Relaxed structures: Hg0.4375Cd0.5625S/Hg0.1875Cd0.8125S on InP(001)

Each layer is strained to the substrate's lattice, and an alloy is one quasirandom cell.

A superlattice of the two layers (Cd34Hg14S48), relaxed in r2SCAN:
96
Lattice="8.3226 0 0 0 8.3226 0 0 0 35.1816" pbc="T T T"
Cd 4.164 4.163 0.732
Hg 8.317 4.165 0.744
Cd 4.163 8.322 0.733
Hg 8.317 8.32 0.746
S 2.095 4.177 2.204
S 6.223 4.161 2.217
S 2.095 8.31 2.208
S 6.224 8.322 2.219
Hg 2.092 2.084 3.679
Cd 6.243 2.08 3.668
Cd 2.083 6.243 3.681
Cd 6.237 6.241 3.673
S 8.311 2.094 5.138
S 4.161 6.242 5.141
S 8.32 6.221 5.123
S 4.185 2.082 5.157
Cd 4.168 4.166 6.606
Cd 8.32 4.162 6.612
Cd 4.165 8.319 6.6
Hg 8.315 8.315 6.6
S 2.092 0 8.063
S 2.084 4.161 8.053
S 6.243 4.179 8.069
S 6.226 8.308 8.08
Hg 2.086 2.083 9.547
Hg 6.233 2.085 9.545
Hg 2.093 6.239 9.549
Cd 6.239 6.239 9.55
S 4.16 2.082 11.047
S 8.321 2.081 11.024
S 4.18 6.242 11.034
S 8.314 6.243 11.009
Cd 4.163 4.166 12.491
Hg 8.316 4.167 12.504
Cd 4.162 8.319 12.492
Hg 8.317 8.318 12.506
S 2.095 4.179 13.963
S 6.222 4.163 13.978
S 2.095 8.309 13.967
S 6.222 8.321 13.98
Hg 2.091 2.084 15.435
Cd 6.242 2.08 15.427
Cd 2.083 6.244 15.442
Cd 6.237 6.242 15.437
S 4.183 2.082 16.914
S 8.312 2.095 16.896
S 4.16 6.241 16.901
S 8.32 6.224 16.886
Cd 0 4.163 18.372
Cd 4.161 4.164 18.364
Hg -0.001 8.322 18.366
Cd 4.161 8.32 18.358
S 2.083 4.162 19.824
S 6.24 4.162 19.826
S 2.097 8.321 19.836
S 6.224 8.321 19.839
Cd 2.089 2.084 21.285
Cd 6.233 2.084 21.286
Cd 2.089 6.237 21.287
Cd 6.233 6.237 21.288
S 0 2.08 22.727
S 0 6.242 22.728
S 4.161 2.081 22.754
S 4.161 6.241 22.755
Hg 0 0 24.22
Cd 4.161 0 24.209
Hg 0 4.161 24.22
Cd 4.161 4.161 24.209
S 2.097 0 25.691
S 6.225 0 25.691
S 2.097 4.161 25.689
S 6.225 4.161 25.689
Cd 2.083 2.08 27.144
Cd 6.239 2.08 27.144
Cd 2.083 6.242 27.144
Cd 6.239 6.242 27.144
S 0 2.097 28.593
S 4.161 2.082 28.607
S 0 6.225 28.593
S 4.161 6.241 28.607
Hg 0 0 30.066
Cd 4.161 0 30.059
Cd 0 4.161 30.074
Cd 4.161 4.161 30.066
S 2.098 0.001 31.539
S 6.224 0.001 31.538
S 2.082 4.161 31.527
S 6.24 4.161 31.526
Cd 2.088 2.085 32.991
Cd 6.234 2.085 32.99
Cd 2.089 6.238 32.988
Cd 6.233 6.238 32.986
S 8.322 2.081 34.432
S 8.321 6.243 34.427
S 4.161 2.081 34.457
S 4.162 6.242 34.455
